Relaxed structures from a DFT study of these cases:
- the sublimation In2(C8H18As)2(Et)4(s) → In2(C8H18As)2(Et)4(g) (C8H18As has SMILES CC(C)(C)[As-]C(C)(C)C); molecular crystal, 2 formula units per primitive cell
- the sublimation 1/2 In2(C8H18As)2(Et)4(s) → InAsC12H28(g) (C8H18As has SMILES CC(C)(C)[As-]C(C)(C)C); molecular crystal, 2 formula units per primitive cell
- solid In2(C8H18As)2(Et)4 (C8H18As has SMILES CC(C)(C)[As-]C(C)(C)C); molecular crystal, 2 formula units per primitive cell
- gaseous In2(C8H18As)2(Et)4 (C8H18As has SMILES CC(C)(C)[As-]C(C)(C)C); 2 formula units per primitive cell
- gaseous InAsC12H28, the monomer of In2(C8H18As)2(Et)4 (C8H18As has SMILES CC(C)(C)[As-]C(C)(C)C); 2 formula units per primitive cell

They can include metastable forms, forms that only their symmetry keeps from distorting, and reference structures, such as a clean host or a free molecule. Many lattices were held, and may come from another functional.

The crystal (InAsC12H28), relaxed in rev-vdW-DF2 with the lattice free:
{"group": "P2/c", "cell": {"a": 8.82, "b": 11.684, "c": 16.99, "beta": 119.62}, "sites": [["As", "2f", 0.5, 0.1323, 0.75], ["As", "2f", 0.5, 0.4401, 0.75], ["C", "4g", 0.129, 0.4583, 0.6632], ["C", "4g", 0.1402, 0.1142, 0.6973], ["C", "4g", 0.1877, 0.2031, 0.4246], ["C", "4g", 0.1969, 0.2799, 0.4997], ["C", "4g", 0.2315, 0.0198, 0.1139], ["C", "4g", 0.2739, 0.3667, 0.1453], ["C", "4g", 0.2835, 0.0323, 0.7064], ["C", "4g", 0.2843, 0.408, 0.2935], ["C", "4g", 0.2845, 0.4601, 0.2109], ["C", "4g", 0.3114, 0.0609, 0.2754], ["C", "4g", 0.3117, 0.1986, 0.966], ["C", "4g", 0.3217, 0.2997, 0.9115], ["H", "4g", 0.0073, 0.4949, 0.1459], ["H", "4g", 0.0159, 0.0666, 0.6703], ["H", "4g", 0.0566, 0.2032, 0.3634], ["H", "4g", 0.1027, 0.2524, 0.5208], ["H", "4g", 0.1091, 0.069, 0.0894], ["H", "4g", 0.1165, 0.4239, 0.5999], ["H", "4g", 0.1193, 0.1848, 0.65], ["H", "4g", 0.1381, 0.3859, 0.707], ["H", "4g", 0.149, 0.3202, 0.1192], ["H", "4g", 0.1628, 0.3582, 0.2706], ["H", "4g", 0.163, 0.369, 0.4756], ["H", "4g", 0.1696, 0.1512, 0.7629], ["H", "4g", 0.1861, 0.105, 0.2547], ["H", "4g", 0.1969, 0.3116, 0.8482], ["H", "4g", 0.2029, 0.2073, 0.9804], ["H", "4g", 0.208, 0.047, 0.5635], ["H", "4g", 0.2193, 0.1131, 0.4464], ["H", "4g", 0.279, 0.4025, 0.0866], ["H", "4g", 0.2801, 0.2309, 0.4026], ["H", "4g", 0.288, 0.4746, 0.3403], ["H", "4g", 0.2925, 0.1163, 0.9301], ["H", "4g", 0.3309, 0.0785, 0.1163], ["H", "4g", 0.3463, 0.38, 0.9505], ["H", "4g", 0.3577, 0.0254, 0.3437], ["H", "4g", 0.3794, 0.3033, 0.1784], ["H", "4g", 0.3947, 0.3496, 0.3316], ["H", "4g", 0.4053, 0.1263, 0.2799], ["H", "4g", 0.4325, 0.1899, 0.0317], ["In", "4g", 0.4622, 0.2872, 0.6196]]}

A free molecule (2 As, 24 C, 56 H and 2 In atoms), relaxed in rev-vdW-DF2:
84
pbc="F F F"
H -3.015 -3.815 -2.634
H -3.344 -3.791 -0.889
H -1.669 -3.981 -1.477
H -4.523 -1.499 -1.068
H -3.706 -0.164 -1.92
H -4.269 -1.591 -2.826
H -1.343 -0.467 -2.857
H -1.997 -1.826 -3.801
H -0.559 -2.07 -2.776
H -4.344 -2.224 2.602
H -4.376 -2.544 0.855
H -4.238 -0.866 1.451
H -0.894 -3.611 1.9
H -2.358 -4.148 1.038
H -2.408 -3.888 2.797
H -2.153 -0.157 2.764
H -0.735 -1.239 2.848
H -2.2 -1.619 3.783
H 1.866 1.507 -3.783
H 0.4 1.802 -2.812
H 1.148 0.182 -2.837
H 3.174 3.492 -0.869
H 1.529 3.722 -1.52
H 2.907 3.483 -2.625
H 4.277 1.157 -0.939
H 4.102 1.224 -2.709
H 3.455 -0.167 -1.803
H 1.823 1.52 3.8
H 1.831 0.028 2.822
H 0.388 1.078 2.843
H 3.969 2.16 2.655
H 4.04 2.428 0.901
H 3.941 0.767 1.544
H 1.965 3.965 0.967
H 1.986 3.773 2.736
H 0.501 3.413 1.82
H -1.636 4.483 1.401
H -2.975 4.354 2.556
H -3.264 4.092 0.826
H -2 4.474 -1.347
H -2.18 4.23 -3.096
H -0.647 3.843 -2.296
H 3.707 -2.976 3.103
H 3.631 -1.394 2.309
H 3.991 -2.841 1.356
H 4.085 -2.473 -1.39
H 3.703 -3.757 -2.553
H 3.381 -3.996 -0.825
H -3.183 1.868 2.053
H -1.56 2.24 2.647
H -1.985 1.714 -2.775
H -3.331 2.353 -1.825
H 1.279 -2.293 2.772
H 1.649 -3.734 1.818
H 1.907 -1.955 -2.645
H 1.222 -3.477 -2.061
C -2.627 -3.469 -1.658
C -3.815 -1.258 -1.873
C -1.528 -1.553 -2.838
C -3.923 -1.907 1.629
C -1.988 -3.504 1.848
C -1.836 -1.208 2.823
C 1.359 1.263 -2.832
C 2.474 3.173 -1.655
C 3.598 0.924 -1.771
C 1.489 1.074 2.844
C 3.586 1.8 1.681
C 1.599 3.34 1.794
C -2.546 3.908 1.641
C -1.742 3.798 -2.178
C 3.374 -2.459 2.185
C 3.345 -3.253 -1.638
C -2.461 -1.95 -1.69
C -2.401 -2.041 1.668
C 2.26 1.66 -1.658
C 2.06 1.885 1.677
C -2.255 2.414 1.81
C -2.231 2.369 -1.925
C 1.878 -2.659 1.923
C 1.938 -2.675 -1.812
As -1.532 -1.257 -0.007
As 1.253 1.028 0.005
In -1.463 1.483 -0.042
In 1.169 -1.725 0.041

A free molecule (2 As, 24 C, 56 H and 2 In atoms), relaxed in rev-vdW-DF2:
84
pbc="F F F"
H -3.585 2.366 -3.269
H -3.836 2.764 -1.557
H -3.789 1.057 -2.077
H -1.491 3.828 -3.221
H -1.656 4.151 -1.479
H -0.15 3.44 -2.114
H -0.099 1.027 -2.954
H -1.373 1.498 -4.104
H -1.615 0.087 -3.04
H -3.003 4.009 2.011
H -3.066 3.915 0.238
H -1.492 4.052 1.068
H -4.381 1.691 0.326
H -4.399 1.872 2.096
H -3.786 0.369 1.362
H -0.696 2.15 2.598
H -1.581 0.599 2.633
H -2.283 2.04 3.406
H 2.377 -1.942 -3.399
H 2.353 -0.414 -2.48
H 0.853 -1.361 -2.685
H 4.067 -2.866 -0.167
H 4.184 -1.232 -0.875
H 4.279 -2.673 -1.919
H 1.921 -4.268 -0.502
H 2.223 -4.152 -2.252
H 0.645 -3.659 -1.587
H -0.042 -1.823 2.921
H 0.827 -0.265 3.006
H 1.28 -1.596 4.097
H 2.31 -3.702 3.178
H 2.835 -3.813 1.485
H 1.097 -3.877 1.884
H 4.116 -1.574 1.655
H 3.667 -1.548 3.377
H 3.291 -0.15 2.339
H 2.254 4.449 1.127
H 2.178 4.446 2.9
H 0.71 4.167 1.946
H 4.4 2.522 -0.65
H 4.522 2.573 -2.42
H 4.25 1.029 -1.591
H -2.54 -4.323 1.006
H -2.93 -4.113 2.724
H -1.259 -3.923 2.162
H -4.115 -2.649 -1.483
H -3.77 -2.906 -3.204
H -3.701 -1.272 -2.518
H 1.6 1.951 2.861
H 3.152 2.253 2.07
H 2.061 1.884 -2.598
H 2.232 3.387 -1.684
H -2.323 -1.631 2.548
H -3.618 -2.046 1.419
H -1.766 -3.594 -1.805
H -1.338 -2.204 -2.811
C -3.345 2.052 -2.236
C -1.246 3.443 -2.213
C -1.19 1.101 -3.088
C -2.492 3.596 1.121
C -3.823 1.462 1.244
C -1.694 1.69 2.538
C 1.94 -1.433 -2.52
C 3.781 -2.246 -1.029
C 1.729 -3.656 -1.395
C 0.945 -1.358 3.071
C 2.056 -3.402 2.144
C 3.341 -1.249 2.363
C 1.79 3.949 1.993
C 3.983 2.099 -1.579
C -2.31 -3.718 1.899
C -3.463 -2.33 -2.313
C -1.827 2.035 -2.055
C -2.419 2.074 1.244
C 2.27 -2.231 -1.255
C 1.977 -1.878 2.066
C 2.067 2.443 1.994
C 2.469 2.31 -1.668
C -2.555 -2.227 1.652
C -1.982 -2.526 -1.977
As -1.29 1.248 -0.246
As 1.29 -1.248 0.246
In 1.42 1.488 0.102
In -1.42 -1.488 -0.102

A free molecule (1 As, 12 C, 28 H and 1 In atoms), relaxed in rev-vdW-DF2:
42
pbc="F F F"
H -3.124 -1.75 1.813
H -3.264 -3.474 2.196
H -3.478 -2.916 0.526
H -3.611 -0.377 -1.317
H -3.67 -0.479 -3.085
H -2.456 0.543 -2.299
H 0.947 1.595 -3.546
H 0.003 0.262 -2.835
H 1.755 0.07 -3.108
H 0.294 2.75 -0.006
H -0.848 1.731 -0.921
H -0.018 3.091 -1.72
H 2.832 2.61 -0.505
H 2.465 2.985 -2.204
H 3.407 1.527 -1.795
H 1.846 -0.681 3.633
H 2.95 -1.12 2.3
H 1.298 -1.788 2.351
H 2.359 1.722 3.109
H 1.955 2.437 1.534
H 3.344 1.326 1.677
H -0.475 1.48 1.62
H -0.027 0.982 3.268
H -0.696 -0.215 2.139
H -1.166 -3.964 0.847
H -0.801 -2.775 2.106
H -1.394 -1.635 -3.101
H -2.564 -2.56 -2.143
As 1.593 -0.268 -0.204
In -0.678 -1.59 -0.421
C -2.885 -2.761 1.442
C -2.983 -0.422 -2.222
C 0.972 0.781 -2.797
C 0.108 2.276 -0.981
C 2.567 2.162 -1.473
C 1.903 -0.888 2.548
C 2.316 1.519 2.022
C -0.032 0.663 2.207
C -1.384 -2.936 1.186
C -2.011 -1.608 -2.189
C 1.257 1.366 -1.411
C 1.394 0.326 1.762

A free molecule (1 As, 12 C, 28 H and 1 In atoms), relaxed in rev-vdW-DF2:
42
pbc="F F F"
H -1.667 -2.62 -2.987
H -0.41 -3.616 -3.74
H -0.637 -1.933 -4.252
H -3.155 1.037 -1.783
H -2.984 -0.263 -2.977
H -3.407 1.375 -3.502
H -2.041 3.147 1.249
H -1.265 2.719 -0.296
H -0.348 3.618 0.939
H -2.041 0.36 0.178
H -2.639 0.741 1.802
H -1.432 -0.549 1.589
H -0.096 0.776 3.419
H -1.278 2.102 3.4
H 0.443 2.441 3.076
H 3.669 -1.823 0.829
H 3.688 -0.255 -0.014
H 2.529 -1.522 -0.504
H 3.375 -0.808 3.059
H 2.115 0.408 3.375
H 3.487 0.809 2.315
H 0.364 -1.317 2.583
H 1.656 -2.483 2.235
H 0.498 -2.041 0.957
H 1.396 -2.175 -2.692
H 0.339 -2.795 -1.424
H -1.111 2.212 -2.754
H -0.96 0.942 -3.98
As 1.147 1.094 0.459
In 0.029 -0.056 -1.638
C -0.636 -2.599 -3.374
C -2.781 0.804 -2.794
C -1.091 2.82 0.787
C -1.733 0.446 1.235
C -0.366 1.713 2.909
C 3.028 -1.055 0.359
C 2.787 0.009 2.601
C 1.073 -1.644 1.808
C 0.362 -2.138 -2.309
C -1.293 1.143 -2.948
C -0.636 1.499 1.418
C 2.02 -0.524 1.384
